Relaxed structures from a DFT study of interstitial Ca in CaSi (Cmcm)

They can include metastable forms and reference structures, such as a clean host or a free molecule. Learned potentials proposed many of the starting structures, and made any amorphous part.

A periodic cell (48 Ca and 48 Si atoms), relaxed in r2SCAN:
96
Lattice="-9.0873 -10.6957 0 9.0873 -10.6957 0 -9.0873 0 11.703" pbc="T T T"
Ca 0 -19.911 0.975
Si -4.544 -16.779 0.975
Si 0 -16.779 0.975
Ca -2.272 -14.563 0.975
Ca 2.272 -14.563 0.975
Si -6.815 -11.431 0.975
Si -2.272 -11.431 0.975
Si 2.272 -11.431 0.975
Si 6.815 -11.431 0.975
Ca -4.544 -9.215 0.975
Ca 0 -9.215 0.975
Ca 4.544 -9.215 0.975
Si -4.544 -6.083 0.975
Si 0 -6.083 0.975
Ca -2.272 -3.867 0.975
Ca 2.272 -3.867 0.975
Si -2.272 -20.656 2.926
Ca -2.272 -17.524 2.926
Si -4.544 -15.308 2.926
Si 0 -15.308 2.926
Ca -9.087 -12.176 2.926
Ca -4.544 -12.176 2.926
Ca 0 -12.176 2.926
Ca 4.544 -12.176 2.926
Si -6.815 -9.96 2.926
Si -2.272 -9.96 2.926
Si 2.272 -9.96 2.926
Ca -6.815 -6.828 2.926
Ca -2.272 -6.828 2.926
Ca 2.272 -6.828 2.926
Si -4.544 -4.613 2.926
Si 0 -4.613 2.926
Ca -4.544 -19.911 4.876
Si -4.544 -16.779 4.876
Si 0 -16.779 4.876
Ca -6.815 -14.563 4.876
Ca -2.272 -14.563 4.876
Si -11.359 -11.431 4.876
Si -6.815 -11.431 4.876
Si -2.272 -11.431 4.876
Si 2.272 -11.431 4.876
Ca -9.087 -9.215 4.876
Ca -4.544 -9.215 4.876
Ca 0 -9.215 4.876
Si -4.544 -6.083 4.876
Si 0 -6.083 4.876
Ca -6.815 -3.867 4.876
Ca -2.272 -3.867 4.876
Ca -6.815 -17.524 6.827
Ca -2.272 -17.524 6.827
Si -9.087 -15.308 6.827
Si -4.544 -15.308 6.827
Ca -9.087 -12.176 6.827
Ca -4.544 -12.176 6.827
Ca 0 -12.176 6.827
Si -11.359 -9.96 6.827
Si -6.815 -9.96 6.827
Si -2.272 -9.96 6.827
Si 2.272 -9.96 6.827
Ca -6.815 -6.828 6.827
Ca -2.272 -6.828 6.827
Si -9.087 -4.613 6.827
Si -4.544 -4.613 6.827
Ca -4.544 -1.481 6.827
Si -9.087 -16.779 8.777
Si -4.544 -16.779 8.777
Ca -11.359 -14.563 8.777
Ca -6.815 -14.563 8.777
Ca -2.272 -14.563 8.777
Si -11.359 -11.431 8.777
Si -6.815 -11.431 8.777
Si -2.272 -11.431 8.777
Ca -13.631 -9.215 8.777
Ca -9.087 -9.215 8.777
Ca -4.544 -9.215 8.777
Ca 0 -9.215 8.777
Si -9.087 -6.083 8.777
Si -4.544 -6.083 8.777
Ca -6.815 -3.867 8.777
Si -6.815 -0.735 8.777
Ca -11.359 -17.524 10.728
Ca -6.815 -17.524 10.728
Si -9.087 -15.308 10.728
Si -4.544 -15.308 10.728
Ca -13.631 -12.176 10.728
Ca -9.087 -12.176 10.728
Ca -4.544 -12.176 10.728
Si -15.903 -9.96 10.728
Si -11.359 -9.96 10.728
Si -6.815 -9.96 10.728
Si -2.272 -9.96 10.728
Ca -11.359 -6.828 10.728
Ca -6.815 -6.828 10.728
Si -9.087 -4.613 10.728
Si -4.544 -4.613 10.728
Ca -9.087 -1.481 10.728

A periodic cell (49 Ca and 48 Si atoms), relaxed in r2SCAN:
97
Lattice="-9.0873 -10.6957 0 9.0873 -10.6957 0 -9.0873 0 11.703" pbc="T T T"
Ca -0.308 -20.028 0.974
Si 0.065 -16.867 0.974
Si -4.532 -16.788 0.974
Ca -2.227 -14.6 0.974
Ca 2.272 -14.599 0.974
Si -2.201 -11.497 0.974
Si 6.746 -11.496 0.974
Si -6.815 -11.392 0.974
Si 2.272 -11.431 0.974
Ca -4.236 -9.333 0.974
Ca 0.013 -9.223 0.974
Ca 4.531 -9.223 0.974
Ca -6.816 -8.175 0.974
Si -4.609 -6.171 0.974
Si -0.011 -6.092 0.974
Ca -2.316 -3.903 0.974
Ca 2.272 -3.852 0.974
Si -2.338 -20.704 2.943
Ca -2.248 -17.53 2.935
Si -4.535 -15.31 2.908
Si -0.001 -15.31 2.939
Ca -9.117 -12.201 2.925
Ca -4.514 -12.201 2.925
Ca 0.032 -12.194 2.937
Ca 4.513 -12.194 2.937
Si -2.205 -10.009 2.943
Si 2.272 -9.958 2.928
Ca -2.295 -6.834 2.935
Ca 2.272 -6.826 2.915
Si -4.542 -4.614 2.94
Si -0.008 -4.615 2.908
Si -6.815 -9.994 3.005
Ca -6.815 -6.622 3.239
Ca -6.815 -14.562 4.847
Ca -4.554 -19.904 4.887
Si -4.536 -16.768 4.861
Si -0.025 -16.744 4.932
Ca -2.263 -14.552 4.869
Si -11.371 -11.444 4.892
Si -6.815 -11.438 4.886
Si -2.259 -11.444 4.892
Si 2.272 -11.41 4.889
Ca -9.107 -9.195 4.858
Ca -4.523 -9.195 4.859
Ca 0.011 -9.209 4.887
Si -0.007 -6.072 4.861
Si -4.518 -6.048 4.933
Ca -2.28 -3.856 4.87
Ca -6.815 -3.807 4.931
Ca -6.815 -17.504 6.783
Ca -2.271 -17.514 6.825
Si -9.095 -15.271 6.787
Si -4.535 -15.271 6.787
Ca -9.092 -12.165 6.819
Ca -4.538 -12.165 6.819
Ca -0.005 -12.165 6.831
Si -11.359 -9.95 6.826
Si -6.815 -9.938 6.809
Si -2.271 -9.95 6.825
Si 2.272 -9.938 6.841
Ca -2.271 -6.818 6.825
Ca -4.538 -1.47 6.832
Ca -6.815 -6.809 6.868
Si -9.095 -4.576 6.863
Si -4.535 -4.576 6.864
Si -9.112 -16.744 8.719
Si -4.518 -16.744 8.718
Ca -6.815 -14.503 8.72
Ca -11.35 -14.552 8.782
Ca -2.28 -14.552 8.781
Si -11.346 -11.444 8.759
Si -6.815 -11.41 8.762
Si -2.284 -11.444 8.759
Ca -13.61 -9.195 8.792
Ca -9.077 -9.209 8.764
Ca -4.553 -9.209 8.764
Ca -0.02 -9.195 8.792
Si -9.094 -6.072 8.79
Si -4.536 -6.072 8.79
Ca -6.815 -3.866 8.804
Si -6.815 -0.742 8.765
Ca -6.815 -17.318 10.412
Si -15.902 -9.994 10.646
Ca -11.335 -17.53 10.716
Si -9.088 -15.31 10.711
Si -4.542 -15.31 10.711
Ca -13.601 -12.201 10.726
Ca -9.056 -12.194 10.714
Ca -4.574 -12.194 10.714
Si -11.292 -10.009 10.708
Si -6.815 -9.958 10.723
Si -2.338 -10.008 10.707
Ca -11.382 -6.834 10.716
Ca -6.815 -6.826 10.736
Si -9.095 -4.614 10.742
Si -4.535 -4.614 10.742
Ca -9.117 -1.505 10.726

A periodic cell (49 Ca and 48 Si atoms), relaxed in r2SCAN:
97
Lattice="-9.0873 -10.6957 0 9.0873 -10.6957 0 -9.0873 0 11.703" pbc="T T T"
Ca -0.012 -19.919 0.973
Si -4.554 -16.788 0.973
Si 0.012 -16.788 0.973
Ca 2.317 -14.6 0.973
Ca -2.271 -14.548 0.973
Si -6.885 -11.497 0.973
Si 2.342 -11.497 0.973
Si -2.272 -11.393 0.973
Si 6.816 -11.432 0.973
Ca -4.851 -9.333 0.973
Ca 0.308 -9.333 0.973
Ca 4.557 -9.223 0.973
Ca -2.273 -8.176 0.973
Si -4.478 -6.171 0.973
Si -0.065 -6.171 0.973
Ca -2.271 -3.904 0.973
Ca 2.228 -3.904 0.973
Si -2.271 -20.654 2.927
Ca -2.271 -17.523 2.914
Si -4.551 -15.311 2.908
Si 0.009 -15.311 2.908
Ca -9.117 -12.194 2.936
Ca -4.573 -12.201 2.924
Ca 0.03 -12.202 2.925
Ca 4.575 -12.194 2.936
Si -6.882 -10.009 2.943
Si 2.339 -10.009 2.942
Ca -6.791 -6.834 2.935
Ca 2.249 -6.834 2.934
Si -4.544 -4.614 2.939
Si 0.002 -4.615 2.939
Si -2.271 -9.995 3.004
Ca -2.271 -6.623 3.237
Ca -2.271 -14.563 4.846
Ca -4.533 -19.905 4.886
Si -4.55 -16.768 4.86
Si 0.008 -16.768 4.86
Ca -6.823 -14.552 4.869
Si -11.358 -11.411 4.888
Si -6.827 -11.444 4.891
Si -2.271 -11.439 4.886
Si 2.285 -11.444 4.891
Ca -9.097 -9.209 4.886
Ca -4.563 -9.195 4.858
Ca 0.021 -9.195 4.858
Si -4.569 -6.049 4.931
Si 0.026 -6.048 4.931
Ca -6.806 -3.857 4.868
Ca -2.271 -3.808 4.93
Ca -6.815 -17.515 6.825
Ca -2.271 -17.505 6.782
Si -4.551 -15.272 6.787
Ca -9.081 -12.166 6.831
Ca -4.548 -12.166 6.819
Ca 0.006 -12.166 6.819
Si -6.815 -9.95 6.825
Si 2.273 -9.95 6.825
Si -11.358 -9.939 6.841
Si -2.271 -9.939 6.809
Ca -6.815 -6.819 6.825
Si -9.078 -4.576 6.786
Ca -4.548 -1.47 6.831
Si -9.078 -15.272 6.863
Ca -2.271 -6.809 6.867
Si -4.551 -4.576 6.862
Si -4.568 -16.744 8.718
Ca -2.271 -14.504 8.719
Si -9.061 -6.048 8.718
Si -9.079 -16.768 8.789
Ca -11.358 -14.563 8.803
Ca -6.806 -14.552 8.781
Si -11.358 -11.439 8.764
Si -6.802 -11.444 8.758
Si -2.271 -11.411 8.761
Ca -13.65 -9.195 8.792
Ca -9.066 -9.195 8.791
Ca -4.533 -9.209 8.764
Ca -0.009 -9.209 8.763
Si -4.55 -6.072 8.789
Ca -6.823 -3.857 8.781
Si -6.827 -0.749 8.758
Ca -11.359 -6.623 10.412
Si -11.358 -9.995 10.645
Ca -11.358 -17.523 10.735
Ca -6.791 -17.53 10.714
Si -9.078 -15.311 10.741
Si -4.544 -15.31 10.71
Ca -13.66 -12.201 10.725
Ca -9.057 -12.202 10.725
Ca -4.512 -12.194 10.713
Si -15.969 -10.009 10.707
Si -6.748 -10.009 10.707
Si -2.271 -9.959 10.723
Ca -6.838 -6.834 10.715
Si -9.085 -4.615 10.71
Si -4.551 -4.615 10.741
Ca -9.117 -1.498 10.713

A periodic cell (49 Ca and 48 Si atoms), relaxed in r2SCAN:
97
Lattice="-9.0873 -10.6957 0 9.0873 -10.6957 0 -9.0873 0 11.703" pbc="T T T"
Ca -0.013 -19.917 0.973
Si -4.555 -16.787 0.973
Si 0.011 -16.787 0.973
Ca 2.316 -14.598 0.973
Ca -2.272 -14.547 0.973
Si -6.886 -11.496 0.973
Si 2.342 -11.495 0.973
Si -2.272 -11.39 0.973
Si 6.815 -11.43 0.973
Ca -4.852 -9.332 0.973
Ca 0.308 -9.331 0.973
Ca 4.556 -9.222 0.973
Ca -2.272 -8.174 0.973
Si -4.478 -6.17 0.973
Si -0.065 -6.17 0.973
Ca -2.272 -3.902 0.973
Ca 2.227 -3.903 0.973
Si -2.272 -20.653 2.927
Ca -2.272 -17.521 2.914
Si -4.552 -15.309 2.908
Si 0.009 -15.309 2.908
Ca -9.118 -12.193 2.936
Ca -4.573 -12.2 2.924
Ca 0.03 -12.2 2.924
Ca 4.575 -12.193 2.936
Si -6.882 -10.008 2.942
Si 2.339 -10.008 2.942
Ca -6.792 -6.833 2.934
Ca 2.248 -6.833 2.935
Si -4.545 -4.613 2.939
Si 0.001 -4.613 2.939
Si -2.272 -9.993 3.004
Ca -2.272 -6.621 3.237
Ca -2.272 -14.561 4.847
Ca -4.533 -19.904 4.886
Si -4.551 -16.767 4.86
Si 0.007 -16.767 4.86
Ca -6.824 -14.551 4.869
Si -11.359 -11.409 4.888
Si -6.828 -11.443 4.891
Si -2.272 -11.437 4.886
Si 2.284 -11.443 4.891
Ca -9.097 -9.208 4.886
Ca -4.564 -9.194 4.857
Ca 0.02 -9.194 4.858
Si -4.569 -6.047 4.931
Si 0.025 -6.047 4.931
Ca -6.807 -3.855 4.869
Ca -2.272 -3.807 4.93
Ca -6.815 -17.513 6.825
Ca -2.272 -17.503 6.782
Si -4.552 -15.27 6.787
Ca -9.082 -12.165 6.831
Ca -4.549 -12.165 6.819
Ca 0.005 -12.165 6.819
Si -11.359 -9.937 6.84
Si -6.815 -9.949 6.825
Si -2.272 -9.937 6.809
Si 2.272 -9.949 6.825
Ca -6.816 -6.817 6.825
Si -9.079 -4.575 6.787
Ca -4.549 -1.469 6.831
Si -9.079 -15.27 6.863
Ca -2.272 -6.807 6.867
Si -4.552 -4.574 6.863
Si -4.569 -16.743 8.718
Ca -2.272 -14.502 8.719
Si -9.062 -6.047 8.718
Si -9.08 -16.767 8.789
Ca -11.359 -14.561 8.803
Ca -6.807 -14.551 8.781
Si -11.359 -11.437 8.764
Si -6.803 -11.443 8.758
Si -2.272 -11.409 8.761
Ca -13.651 -9.194 8.791
Ca -9.067 -9.194 8.791
Ca -4.533 -9.208 8.763
Ca -0.01 -9.208 8.763
Si -4.551 -6.071 8.789
Ca -6.824 -3.855 8.781
Si -6.828 -0.747 8.758
Ca -11.359 -6.621 10.412
Si -11.359 -9.992 10.645
Ca -11.359 -17.521 10.735
Ca -6.792 -17.528 10.715
Si -9.079 -15.309 10.742
Si -4.545 -15.309 10.71
Ca -13.661 -12.2 10.725
Ca -9.058 -12.2 10.725
Ca -4.513 -12.193 10.713
Si -15.969 -10.008 10.707
Si -6.749 -10.008 10.707
Si -2.272 -9.957 10.723
Ca -6.839 -6.833 10.715
Si -9.086 -4.613 10.71
Si -4.552 -4.614 10.742
Ca -9.118 -1.497 10.713

A periodic cell (49 Ca and 48 Si atoms), relaxed in r2SCAN:
97
Lattice="-9.0873 -10.6957 0 9.0873 -10.6957 0 -9.0873 0 11.703" pbc="T T T"
Ca -2.259 -14.568 0.937
Si -2.186 -11.355 0.889
Ca -0.012 -19.936 0.979
Si 0.011 -16.872 1.014
Si -4.533 -16.774 0.971
Si -6.816 -11.444 0.978
Si 2.322 -11.388 1.024
Si 6.798 -11.41 0.973
Ca 4.521 -9.195 0.972
Ca -0.017 -9.116 1.035
Si -4.539 -6.002 1.006
Si 0.03 -5.985 0.987
Ca -2.275 -3.83 1.001
Ca 2.306 -3.828 0.986
Ca 2.323 -14.639 1.054
Ca -4.76 -9.104 1.167
Ca -2.276 -6.849 2.843
Si -2.279 -20.628 2.903
Ca -2.263 -17.524 2.932
Si -4.524 -15.31 2.921
Si -0.007 -15.303 2.888
Ca -9.124 -12.18 2.924
Ca -4.509 -12.178 2.899
Ca -0.017 -12.155 2.929
Ca 4.555 -12.136 2.931
Si -2.292 -9.997 2.933
Si 2.27 -9.894 2.936
Ca 2.286 -6.802 2.92
Si -6.879 -10.005 2.963
Ca -6.843 -6.829 2.969
Si -4.536 -4.567 2.969
Si 0.006 -4.575 2.958
Si 2.208 -11.383 4.837
Si -4.536 -6.126 4.831
Si 0.006 -6.117 4.842
Ca -6.843 -3.863 4.831
Ca -4.509 -19.906 4.901
Si -4.524 -16.773 4.879
Si -0.007 -16.781 4.912
Ca -6.802 -14.586 4.881
Ca -2.263 -14.559 4.868
Si -6.818 -11.494 4.865
Si -2.279 -11.456 4.898
Si -11.38 -11.39 4.867
Ca -4.533 -9.252 4.87
Ca -9.105 -9.233 4.872
Ca -0.037 -9.209 4.877
Ca -2.276 -3.844 4.956
Ca -4.758 -1.587 6.634
Ca -6.765 -6.749 6.747
Ca -6.781 -17.56 6.815
Si -9.057 -15.403 6.814
Si -4.533 -15.309 6.829
Ca -9.106 -12.272 6.767
Ca -4.566 -12.193 6.828
Ca -0.012 -12.148 6.822
Si -6.765 -10 6.776
Si -2.289 -9.978 6.827
Si 2.272 -9.945 6.823
Ca -2.275 -6.862 6.799
Si -4.539 -4.69 6.794
Si -9.076 -4.516 6.786
Ca -2.258 -17.516 6.863
Si -11.274 -10.033 6.912
Si -11.701 -12.011 8.249
Ca -8.673 -8.683 8.464
Ca -6.817 -14.618 8.749
Si -9.06 -16.893 8.752
Si -4.527 -16.767 8.781
Ca -11.307 -14.702 8.768
Ca -2.282 -14.515 8.77
Si -6.962 -11.443 8.79
Si -2.318 -11.423 8.781
Ca -13.524 -9.271 8.818
Ca -4.602 -9.218 8.772
Ca -0.02 -9.244 8.777
Si -4.548 -6.112 8.777
Si -9.061 -5.881 8.76
Ca -6.766 -3.824 8.775
Si -6.843 -0.716 8.772
Ca -9.976 -10.693 9.753
Ca -11.369 -17.568 10.733
Ca -6.766 -17.564 10.727
Si -9.061 -15.508 10.743
Si -4.548 -15.275 10.726
Ca -4.602 -12.17 10.731
Ca -13.524 -12.117 10.686
Si -15.93 -9.977 10.732
Si -2.318 -9.965 10.723
Si -6.962 -9.945 10.713
Ca -11.307 -6.686 10.735
Si -4.527 -4.62 10.722
Ca -9.107 -1.448 10.727
Ca -6.817 -6.77 10.754
Si -9.059 -4.495 10.751
Ca -8.673 -12.705 11.039
Si -11.7 -9.375 11.258

A periodic cell (49 Ca and 48 Si atoms), relaxed in r2SCAN:
97
Lattice="-9.0873 -10.6957 0 9.0873 -10.6957 0 -9.0873 0 11.703" pbc="T T T"
Ca 0.348 -20.045 0.974
Ca -2.232 -18.889 0.974
Si -4.439 -16.884 0.974
Si -0.026 -16.884 0.974
Ca -2.233 -14.616 0.974
Ca 2.267 -14.617 0.974
Si -6.706 -11.514 0.974
Si 2.241 -11.514 0.974
Si -2.232 -11.449 0.974
Si 6.856 -11.409 0.974
Ca 4.275 -9.35 0.974
Ca -4.492 -9.24 0.974
Ca 0.027 -9.24 0.974
Si -4.515 -6.109 0.974
Si 0.05 -6.109 0.974
Ca -2.232 -3.869 0.974
Ca 2.356 -3.921 0.974
Si -4.505 -15.328 2.94
Si 0.041 -15.327 2.94
Ca -9.019 -12.218 2.925
Ca -4.473 -12.211 2.938
Ca 0.008 -12.211 2.937
Ca 4.554 -12.218 2.925
Si -6.71 -10.026 2.944
Si -2.233 -9.976 2.928
Si 2.245 -10.026 2.943
Ca -6.8 -6.851 2.936
Ca 2.334 -6.851 2.936
Ca -2.232 -6.844 2.916
Si -4.512 -4.632 2.909
Si 0.048 -4.632 2.909
Si -2.233 -20.707 3.005
Ca -2.232 -17.336 3.238
Ca -2.232 -3.884 4.848
Ca -4.525 -19.908 4.859
Si -4.53 -16.762 4.933
Si 0.065 -16.761 4.933
Ca -6.768 -14.569 4.87
Ca -2.232 -14.521 4.931
Si -11.32 -11.456 4.887
Si -6.764 -11.461 4.893
Si 2.299 -11.461 4.892
Si -2.233 -11.427 4.889
Ca -9.028 -9.212 4.859
Ca -4.494 -9.226 4.887
Ca 0.029 -9.226 4.887
Si -4.512 -6.089 4.862
Si 0.047 -6.089 4.862
Ca -6.784 -3.874 4.869
Ca -6.776 -17.531 6.825
Si -9.039 -15.288 6.788
Ca -9.043 -12.183 6.82
Ca -4.509 -12.183 6.832
Ca 0.044 -12.183 6.831
Si -11.32 -9.955 6.81
Si -6.776 -9.967 6.826
Si -2.232 -9.955 6.842
Si 2.311 -9.967 6.825
Ca -6.776 -6.836 6.826
Ca -2.232 -6.826 6.783
Si -4.512 -4.593 6.788
Ca -4.509 -1.487 6.82
Ca -2.232 -17.521 6.868
Si -4.512 -15.289 6.864
Si -9.039 -4.593 6.864
Si -9.022 -16.761 8.719
Ca -11.32 -14.521 8.721
Si -4.53 -6.066 8.719
Si -4.511 -16.785 8.79
Ca -6.784 -14.569 8.782
Ca -2.232 -14.579 8.803
Si -6.788 -11.461 8.759
Si -2.232 -11.456 8.765
Si -11.32 -11.427 8.762
Ca -13.582 -9.226 8.764
Ca -9.058 -9.226 8.765
Ca -4.525 -9.212 8.792
Ca 0.059 -9.212 8.792
Si -9.041 -6.089 8.79
Ca -6.768 -3.873 8.782
Si -6.764 -0.766 8.759
Ca -11.319 -17.336 10.413
Si -2.233 -10.011 10.646
Ca -6.799 -17.547 10.716
Si -9.046 -15.327 10.712
Si -4.512 -15.328 10.742
Ca -13.561 -12.211 10.714
Ca -9.079 -12.211 10.714
Ca -4.534 -12.218 10.726
Si -15.797 -10.026 10.708
Si -11.32 -9.976 10.724
Si -6.842 -10.026 10.708
Ca -6.753 -6.851 10.716
Ca -11.32 -6.844 10.736
Si -9.039 -4.632 10.742
Si -4.505 -4.632 10.712
Ca -9.018 -1.522 10.726

A periodic cell (49 Ca and 48 Si atoms), relaxed in r2SCAN:
97
Lattice="-9.0873 -10.6957 0 9.0873 -10.6957 0 -9.0873 0 11.703" pbc="T T T"
Ca 0.029 -19.923 0.974
Si -0.373 -16.936 0.974
Si -4.592 -16.747 0.974
Ca 2.259 -16.376 0.974
Ca -2.275 -14.547 0.974
Ca 2.26 -13.854 0.976
Si -6.828 -11.47 0.975
Si -2.29 -11.418 0.974
Si 6.809 -11.417 0.974
Si 2.259 -11.142 0.975
Ca -4.597 -9.228 0.975
Ca -0.04 -9.154 0.975
Ca 4.559 -9.154 0.975
Si -4.196 -6.24 0.975
Si 0.023 -6.051 0.975
Ca -2.293 -3.851 0.975
Ca 2.26 -3.858 0.975
Si 0.057 -15.393 2.837
Si -4.625 -4.697 2.837
Si -2.279 -20.656 2.937
Si -4.547 -15.289 2.927
Ca -9.105 -12.182 2.93
Ca -4.55 -12.182 2.93
Ca -0.027 -12.115 2.934
Ca 4.547 -12.115 2.934
Si -6.828 -10.029 2.949
Si -2.289 -9.96 2.936
Ca 2.26 -6.777 2.935
Si -0.021 -4.593 2.927
Ca -2.36 -17.552 2.975
Si 2.26 -9.831 2.985
Ca -2.208 -6.856 2.975
Ca -6.828 -7.101 3.334
Si 2.259 -11.429 4.837
Ca -6.828 -3.891 4.813
Ca -4.556 -19.896 4.901
Si -0.032 -16.783 4.901
Si -4.564 -16.747 4.888
Ca -6.828 -14.552 4.891
Ca -2.253 -14.566 4.858
Si -6.828 -11.472 4.902
Si -11.374 -11.444 4.874
Si -2.281 -11.444 4.874
Ca -9.124 -9.26 4.906
Ca -4.531 -9.261 4.905
Ca -0.013 -9.201 4.9
Si -4.536 -6.087 4.9
Si -0.005 -6.051 4.888
Ca -2.315 -3.87 4.858
Ca -6.828 -17.515 6.786
Ca -2.284 -17.512 6.826
Si -9.102 -15.284 6.832
Si -4.553 -15.284 6.832
Ca -9.092 -12.188 6.845
Ca -4.564 -12.188 6.845
Ca -0.005 -12.188 6.807
Si -11.371 -9.974 6.826
Si -6.828 -9.96 6.816
Si -2.284 -9.974 6.826
Si 2.259 -9.96 6.836
Ca -2.284 -6.817 6.826
Si -9.102 -4.589 6.82
Si -4.553 -4.589 6.82
Ca -4.564 -1.492 6.807
Ca -6.828 -6.819 6.866
Ca -13.619 -9.261 8.746
Ca -0.037 -9.261 8.746
Si -6.828 -0.777 8.749
Si -9.119 -16.783 8.751
Si -4.536 -16.783 8.751
Ca -11.341 -14.566 8.794
Ca -6.828 -14.586 8.839
Ca -2.315 -14.566 8.794
Si -11.368 -11.444 8.778
Si -6.828 -11.429 8.815
Si -2.287 -11.444 8.778
Ca -9.1 -9.201 8.752
Ca -4.556 -9.201 8.751
Si -9.092 -6.051 8.764
Si -4.564 -6.051 8.764
Ca -6.828 -3.856 8.761
Ca -6.828 -17.797 10.317
Ca -11.447 -17.552 10.677
Ca -13.638 -12.182 10.722
Ca -9.114 -12.116 10.718
Ca -4.541 -12.115 10.718
Si -15.915 -10.029 10.703
Si -11.376 -9.96 10.716
Si -2.279 -9.96 10.715
Si -6.828 -9.831 10.667
Ca -11.296 -6.856 10.677
Ca -6.828 -6.777 10.717
Si -9.109 -4.593 10.725
Si -4.547 -4.593 10.725
Ca -9.105 -1.487 10.722
Si -9.03 -15.393 10.815
Si -4.625 -15.393 10.815
